Relaxed structures from a DFT study of H2O adsorbed on θ-TaN(0001), with a full layer of NH in the places of the next N

They can include metastable forms and reference structures, such as a clean host or a free molecule. Learned potentials proposed many of the starting structures, and made any amorphous part.

A slab (H14N48OTa48), relaxed in r2SCAN+rVV10 with the first 36 atoms held:
111
Lattice="10.1499 0 0 -5.0749 8.79 0 0 0 28" pbc="T T F"
Ta 0 0 5
Ta 5.075 0 5
Ta 2.537 1.465 5
Ta 7.612 1.465 5
Ta 0 2.93 5
Ta 5.075 2.93 5
Ta -2.537 4.395 5
Ta 2.537 4.395 5
Ta 0 5.86 5
Ta 5.075 5.86 5
Ta -2.537 7.325 5
Ta 2.537 7.325 5
N 3.383 0 6.44
N 8.458 0 6.44
N 0.846 1.465 6.44
N 5.921 1.465 6.44
N -1.692 2.93 6.44
N 3.383 2.93 6.44
N 0.846 4.395 6.44
N 5.921 4.395 6.44
N -1.692 5.86 6.44
N 3.383 5.86 6.44
N -4.229 7.325 6.44
N 0.846 7.325 6.44
Ta 0 0 7.88
Ta 5.075 0 7.88
Ta 2.537 1.465 7.88
Ta 7.612 1.465 7.88
Ta 0 2.93 7.88
Ta 5.075 2.93 7.88
Ta -2.537 4.395 7.88
Ta 2.537 4.395 7.88
Ta 0 5.86 7.88
Ta 5.075 5.86 7.88
Ta -2.537 7.325 7.88
Ta 2.537 7.325 7.88
N 8.458 -0.001 9.313
N 0.845 1.465 9.313
N 5.92 1.464 9.312
N -1.692 2.93 9.313
N 3.383 2.929 9.313
N 0.845 4.395 9.312
N 5.92 4.395 9.313
N -1.692 5.86 9.313
N 3.383 5.86 9.313
N -4.229 7.324 9.313
N 0.846 7.324 9.313
N -1.693 8.788 9.313
Ta 2.536 1.462 10.77
Ta 7.611 1.464 10.769
Ta -0.001 2.929 10.769
Ta 5.074 2.928 10.77
Ta 2.537 4.394 10.769
Ta 7.611 4.395 10.77
Ta -0.001 5.859 10.769
Ta 5.075 5.859 10.771
Ta -2.539 7.323 10.774
Ta 2.538 7.324 10.77
Ta -5.075 8.788 10.77
Ta -0.001 8.788 10.77
N 8.458 0 12.174
N 0.844 1.466 12.174
N 5.92 1.463 12.174
N 3.382 2.928 12.174
N 8.457 2.93 12.174
N 0.846 4.395 12.173
N 5.919 4.392 12.175
N -1.692 5.86 12.178
N 3.384 5.859 12.175
N -4.229 7.324 12.179
N 0.848 7.324 12.173
N -1.693 8.788 12.178
Ta 0.001 0.001 13.634
Ta 2.532 1.46 13.634
Ta 7.611 1.464 13.637
Ta -0.004 2.932 13.638
Ta 5.071 2.924 13.638
Ta 2.538 4.392 13.637
Ta 7.607 4.396 13.636
Ta 0 5.862 13.632
Ta 5.077 5.856 13.638
Ta 2.542 7.323 13.639
Ta -0.001 8.783 13.634
Ta -2.539 7.323 13.659
N 3.391 0.012 14.878
N 8.46 0.002 14.871
N 0.844 1.47 14.868
N 5.92 1.464 14.869
N -1.691 2.932 14.87
N 3.383 2.929 14.87
N 0.846 4.397 14.869
N 5.918 4.39 14.87
N -1.681 5.847 14.877
N 3.384 5.861 14.872
N 0.851 7.325 14.867
N 5.907 7.327 14.884
H 8.45 0.016 15.883
H 3.452 0.116 15.883
H 0.858 1.475 15.88
H 5.923 1.465 15.881
H -1.685 2.933 15.882
H 3.384 2.933 15.881
H 0.85 4.405 15.881
H 5.925 4.384 15.882
H -1.592 5.768 15.882
H 3.368 5.86 15.884
H 0.831 7.331 15.879
H 5.757 7.364 15.884
H -2.535 7.302 16.586
O -2.309 7.338 17.53
H -3.08 6.987 17.982

A slab (H14N48OTa48), relaxed in r2SCAN+rVV10 with the first 36 atoms held:
111
Lattice="10.1499 0 0 -5.0749 8.79 0 0 0 28" pbc="T T F"
Ta 0 0 5
Ta 5.075 0 5
Ta 2.537 1.465 5
Ta 7.612 1.465 5
Ta 0 2.93 5
Ta 5.075 2.93 5
Ta -2.537 4.395 5
Ta 2.537 4.395 5
Ta 0 5.86 5
Ta 5.075 5.86 5
Ta -2.537 7.325 5
Ta 2.537 7.325 5
N 3.383 0 6.44
N 8.458 0 6.44
N 0.846 1.465 6.44
N 5.921 1.465 6.44
N -1.692 2.93 6.44
N 3.383 2.93 6.44
N 0.846 4.395 6.44
N 5.921 4.395 6.44
N -1.692 5.86 6.44
N 3.383 5.86 6.44
N -4.229 7.325 6.44
N 0.846 7.325 6.44
Ta 0 0 7.88
Ta 5.075 0 7.88
Ta 2.537 1.465 7.88
Ta 7.612 1.465 7.88
Ta 0 2.93 7.88
Ta 5.075 2.93 7.88
Ta -2.537 4.395 7.88
Ta 2.537 4.395 7.88
Ta 0 5.86 7.88
Ta 5.075 5.86 7.88
Ta -2.537 7.325 7.88
Ta 2.537 7.325 7.88
N 3.383 0 9.312
N 0.845 1.465 9.313
N 5.92 1.464 9.313
N -1.692 2.93 9.313
N 3.383 2.929 9.312
N 0.845 4.395 9.313
N 5.922 4.395 9.313
N -1.692 5.859 9.314
N 3.384 5.86 9.313
N -4.23 7.324 9.312
N 0.845 7.324 9.313
N 3.383 8.789 9.312
Ta 10.148 -0.001 10.769
Ta 2.536 1.464 10.769
Ta 7.611 1.463 10.769
Ta -0.002 2.93 10.771
Ta 5.075 2.929 10.77
Ta -2.538 4.394 10.773
Ta 2.537 4.394 10.769
Ta -0.001 5.857 10.772
Ta 5.075 5.858 10.77
Ta -2.538 7.323 10.769
Ta 2.536 7.323 10.77
Ta -0.002 8.788 10.77
N 3.382 0.001 12.173
N 0.844 1.467 12.175
N 5.918 1.462 12.174
N 3.384 2.928 12.174
N 8.457 2.928 12.177
N 0.848 4.394 12.176
N 5.924 4.394 12.178
N -1.693 5.86 12.178
N 3.385 5.86 12.174
N 0.844 7.321 12.177
N 5.918 7.326 12.174
N 3.382 8.788 12.173
Ta 10.147 0.002 13.637
Ta 2.534 1.465 13.637
Ta 7.607 1.46 13.63
Ta -0.003 2.933 13.64
Ta 5.077 2.927 13.638
Ta 2.542 4.394 13.63
Ta -0.002 5.854 13.645
Ta 5.079 5.858 13.639
Ta -2.542 7.326 13.629
Ta 2.535 7.32 13.638
Ta -0.004 8.783 13.639
Ta -2.535 4.393 13.652
N 3.381 0.001 14.869
N 8.457 0 14.868
N 0.845 1.467 14.872
N 5.92 1.462 14.868
N 3.385 2.931 14.868
N 8.455 2.914 14.874
N 0.861 4.394 14.872
N 5.918 4.395 14.877
N -1.694 5.872 14.884
N 3.386 5.86 14.869
N -4.229 7.329 14.869
N 0.847 7.326 14.875
H 3.381 0.022 15.881
H 8.459 0.008 15.88
H 0.84 1.488 15.884
H 5.928 1.465 15.88
H 8.442 2.809 15.88
H 3.38 2.939 15.88
H 0.962 4.392 15.88
H 5.905 4.393 15.889
H 3.381 5.862 15.881
H -1.747 6.051 15.879
H -4.235 7.348 15.881
H 0.858 7.329 15.887
H -0.902 4.439 16.544
O -0.733 4.245 17.479
H -1.406 4.735 17.959

A slab (H14N48OTa48), relaxed in r2SCAN+rVV10 with the first 36 atoms held:
111
Lattice="10.1499 0 0 -5.0749 8.79 0 0 0 28" pbc="T T F"
Ta 0 0 5
Ta 5.075 0 5
Ta 2.537 1.465 5
Ta 7.612 1.465 5
Ta 0 2.93 5
Ta 5.075 2.93 5
Ta -2.537 4.395 5
Ta 2.537 4.395 5
Ta 0 5.86 5
Ta 5.075 5.86 5
Ta -2.537 7.325 5
Ta 2.537 7.325 5
N 3.383 0 6.44
N 8.458 0 6.44
N 0.846 1.465 6.44
N 5.921 1.465 6.44
N -1.692 2.93 6.44
N 3.383 2.93 6.44
N 0.846 4.395 6.44
N 5.921 4.395 6.44
N -1.692 5.86 6.44
N 3.383 5.86 6.44
N -4.229 7.325 6.44
N 0.846 7.325 6.44
Ta 0 0 7.88
Ta 5.075 0 7.88
Ta 2.537 1.465 7.88
Ta 7.612 1.465 7.88
Ta 0 2.93 7.88
Ta 5.075 2.93 7.88
Ta -2.537 4.395 7.88
Ta 2.537 4.395 7.88
Ta 0 5.86 7.88
Ta 5.075 5.86 7.88
Ta -2.537 7.325 7.88
Ta 2.537 7.325 7.88
N 8.458 0 9.313
N 0.845 1.465 9.313
N 5.92 1.464 9.313
N -1.693 2.931 9.313
N 3.383 2.929 9.312
N 0.846 4.395 9.313
N 5.921 4.395 9.313
N -1.692 5.859 9.314
N 3.384 5.86 9.313
N -4.229 7.325 9.313
N 0.846 7.324 9.312
N -1.692 8.789 9.313
Ta 2.536 1.463 10.769
Ta 7.611 1.465 10.77
Ta -0.002 2.93 10.77
Ta 5.075 2.929 10.769
Ta 2.538 4.394 10.769
Ta 7.611 4.394 10.774
Ta -0.001 5.858 10.769
Ta 5.075 5.859 10.771
Ta -2.539 7.322 10.771
Ta 2.537 7.324 10.769
Ta -0.002 8.788 10.769
Ta 5.074 8.789 10.77
N 8.457 0 12.174
N 0.845 1.465 12.174
N 5.919 1.461 12.173
N 3.383 2.928 12.174
N 8.457 2.931 12.178
N 0.848 4.394 12.173
N 5.92 4.393 12.179
N -1.692 5.859 12.178
N 3.384 5.859 12.175
N 0.846 7.324 12.174
N 5.919 7.326 12.175
N -1.693 8.788 12.175
Ta 10.146 0.003 13.637
Ta 2.535 1.461 13.637
Ta 7.607 1.466 13.634
Ta -0.002 2.933 13.634
Ta 5.076 2.924 13.632
Ta 2.542 4.393 13.638
Ta 0.001 5.854 13.631
Ta 5.078 5.86 13.638
Ta -2.543 7.321 13.638
Ta 2.538 7.323 13.637
Ta -0.004 8.783 13.638
Ta 7.611 4.395 13.659
N 3.384 0.001 14.871
N 8.458 0.003 14.869
N 0.845 1.468 14.87
N 5.918 1.462 14.867
N -1.685 2.92 14.88
N 3.384 2.93 14.869
N 0.851 4.396 14.867
N 5.905 4.392 14.88
N -1.681 5.873 14.881
N 3.384 5.861 14.871
N -4.232 7.332 14.871
N 0.847 7.324 14.869
H 3.393 0.021 15.883
H 8.456 0.011 15.881
H 0.848 1.479 15.882
H 5.932 1.481 15.879
H -1.625 2.825 15.885
H 3.383 2.931 15.881
H 5.778 4.345 15.882
H 0.839 4.399 15.879
H 3.373 5.867 15.883
H -1.564 5.972 15.881
H 0.858 7.333 15.881
H -4.238 7.354 15.883
H -2.559 4.454 16.57
O 7.638 4.339 17.533
H -2.927 5.126 17.892

A slab (H14N48OTa48), relaxed in rev-vdW-DF2 with the first 36 atoms held:
111
Lattice="10.1844 0 0 -5.0922 8.8199 0 0 0 28.0952" pbc="T T F"
Ta 0 0 5.017
Ta 5.092 0 5.017
Ta 2.546 1.47 5.017
Ta 7.638 1.47 5.017
Ta 0 2.94 5.017
Ta 5.092 2.94 5.017
Ta -2.546 4.41 5.017
Ta 2.546 4.41 5.017
Ta 0 5.88 5.017
Ta 5.092 5.88 5.017
Ta -2.546 7.35 5.017
Ta 2.546 7.35 5.017
N 3.394 0 6.462
N 8.487 0 6.462
N 0.849 1.47 6.462
N 5.941 1.47 6.462
N -1.698 2.94 6.462
N 3.395 2.94 6.462
N 0.849 4.41 6.462
N 5.941 4.41 6.462
N -1.698 5.88 6.462
N 3.394 5.88 6.462
N -4.243 7.35 6.462
N 0.849 7.35 6.462
Ta 0 0 7.907
Ta 5.092 0 7.907
Ta 2.546 1.47 7.907
Ta 7.638 1.47 7.907
Ta 0 2.94 7.907
Ta 5.092 2.94 7.907
Ta -2.546 4.41 7.907
Ta 2.546 4.41 7.907
Ta 0 5.88 7.907
Ta 5.092 5.88 7.907
Ta -2.546 7.35 7.907
Ta 2.546 7.35 7.907
N 8.486 0 9.344
N 0.848 1.47 9.344
N 5.941 1.47 9.344
N -1.698 2.94 9.345
N 3.394 2.94 9.344
N 0.849 4.41 9.344
N 5.941 4.41 9.345
N -1.698 5.88 9.345
N 3.395 5.88 9.345
N -4.243 7.349 9.345
N 0.849 7.35 9.345
N -1.698 8.819 9.345
Ta 2.545 1.468 10.806
Ta 7.637 1.47 10.806
Ta -0.001 2.94 10.806
Ta 5.091 2.939 10.805
Ta 2.547 4.409 10.806
Ta 7.637 4.41 10.807
Ta 0 5.879 10.805
Ta 5.092 5.879 10.809
Ta -2.547 7.348 10.809
Ta 2.547 7.349 10.806
Ta -0.001 8.818 10.806
Ta 5.092 8.819 10.805
N 8.485 0.002 12.214
N 0.848 1.472 12.214
N 5.94 1.468 12.214
N -1.699 2.942 12.215
N 3.393 2.938 12.214
N 0.85 4.41 12.214
N 5.94 4.409 12.217
N -1.696 5.88 12.217
N 3.398 5.88 12.218
N -4.244 7.351 12.218
N 0.851 7.351 12.214
N -1.699 8.817 12.218
Ta 10.181 0.003 13.673
Ta 2.543 1.465 13.683
Ta 7.636 1.472 13.681
Ta -0.002 2.941 13.681
Ta 5.088 2.936 13.675
Ta -2.548 4.412 13.684
Ta 2.548 4.409 13.682
Ta 0.004 5.88 13.675
Ta 5.094 5.878 13.694
Ta -2.547 7.346 13.692
Ta 2.55 7.349 13.683
Ta -0.002 8.816 13.682
N 3.396 0.002 14.927
N 8.489 0.004 14.92
N 0.846 1.471 14.92
N 5.941 1.471 14.919
N -1.698 2.942 14.922
N 3.395 2.939 14.92
N 0.85 4.412 14.919
N 5.937 4.396 14.922
N -1.683 5.878 14.923
N 3.394 5.881 14.927
N -4.247 7.36 14.936
N 0.852 7.35 14.92
H 3.409 0.01 15.948
H 8.481 0.02 15.941
H 0.845 1.491 15.941
H 5.943 1.481 15.94
H 3.404 2.944 15.941
H -1.703 2.961 15.944
H 5.92 4.311 15.94
H 0.847 4.419 15.941
H -1.594 5.861 15.94
H 3.386 5.878 15.949
H 0.85 7.351 15.941
H -4.333 7.532 15.939
H 6.727 5.978 16.674
O -3.279 5.681 17.59
H 6.462 6.333 18.157

A slab (H14N48OTa48), relaxed in vdW-DF2 with the first 36 atoms held:
111
Lattice="10.427 0 0 -5.2135 9.03 0 0 0 28.7644" pbc="T T F"
Ta 0 0 5.137
Ta 5.214 0 5.137
Ta 2.606 1.505 5.137
Ta 7.82 1.505 5.137
Ta 0 3.01 5.137
Ta 5.214 3.01 5.137
Ta -2.606 4.515 5.137
Ta 2.606 4.515 5.137
Ta 0 6.02 5.137
Ta 5.213 6.02 5.137
Ta -2.606 7.525 5.137
Ta 2.606 7.525 5.137
N 3.475 0 6.616
N 8.689 0 6.616
N 0.869 1.505 6.616
N 6.083 1.505 6.616
N -1.738 3.01 6.616
N 3.475 3.01 6.616
N 0.869 4.515 6.616
N 6.083 4.515 6.616
N -1.738 6.02 6.616
N 3.475 6.02 6.616
N -4.345 7.525 6.616
N 0.869 7.525 6.616
Ta 0 0 8.095
Ta 5.214 0 8.095
Ta 2.606 1.505 8.095
Ta 7.82 1.505 8.095
Ta 0 3.01 8.095
Ta 5.214 3.01 8.095
Ta -2.606 4.515 8.095
Ta 2.606 4.515 8.095
Ta 0 6.02 8.095
Ta 5.213 6.02 8.095
Ta -2.606 7.525 8.095
Ta 2.606 7.525 8.095
N 8.689 -0.001 9.566
N 0.868 1.505 9.566
N 6.082 1.504 9.566
N -1.738 3.01 9.566
N 3.475 3.009 9.566
N 0.869 4.514 9.566
N 6.082 4.515 9.566
N -1.738 6.02 9.566
N 3.476 6.019 9.566
N -4.345 7.524 9.567
N 0.869 7.525 9.566
N -1.738 9.029 9.566
Ta 2.606 1.503 11.065
Ta 7.819 1.504 11.064
Ta -0.001 3.01 11.064
Ta 5.212 3.009 11.064
Ta 2.607 4.514 11.065
Ta 7.819 4.515 11.065
Ta 0 6.019 11.064
Ta 5.214 6.019 11.067
Ta -2.608 7.523 11.067
Ta 2.607 7.524 11.065
Ta -0.001 9.028 11.065
Ta 5.213 9.029 11.064
N 8.688 0.001 12.505
N 0.868 1.506 12.505
N 6.082 1.503 12.505
N -1.739 3.011 12.506
N 3.474 3.008 12.505
N 0.87 4.514 12.505
N 6.081 4.513 12.508
N -1.737 6.019 12.507
N 3.478 6.019 12.509
N -4.346 7.525 12.509
N 0.87 7.525 12.505
N -1.739 9.027 12.509
Ta 10.424 0.001 14.003
Ta 2.604 1.5 14.011
Ta 7.819 1.506 14.01
Ta -0.003 3.01 14.01
Ta 5.21 3.006 14.004
Ta 2.609 4.513 14.011
Ta 7.817 4.517 14.012
Ta 0.003 6.02 14.004
Ta 5.216 6.018 14.02
Ta -2.608 7.52 14.02
Ta 2.61 7.524 14.011
Ta -0.002 9.026 14.01
N 3.477 0.002 15.265
N 8.69 0.003 15.258
N 0.867 1.506 15.258
N 6.082 1.506 15.257
N -1.738 3.012 15.259
N 3.475 3.008 15.258
N 0.87 4.516 15.257
N 6.079 4.502 15.261
N -1.724 6.017 15.261
N 3.475 6.02 15.265
N -4.349 7.534 15.273
N 0.872 7.525 15.258
H 3.489 0.011 16.282
H 8.685 0.014 16.275
H 0.865 1.519 16.275
H 6.085 1.515 16.274
H -1.743 3.026 16.277
H 3.483 3.013 16.275
H 6.065 4.429 16.275
H 0.866 4.521 16.274
H -1.648 5.996 16.274
H 3.466 6.018 16.282
H 0.869 7.524 16.275
H -4.417 7.66 16.28
H -3.524 6.112 17.193
O -3.324 5.772 18.083
H -3.702 6.423 18.693
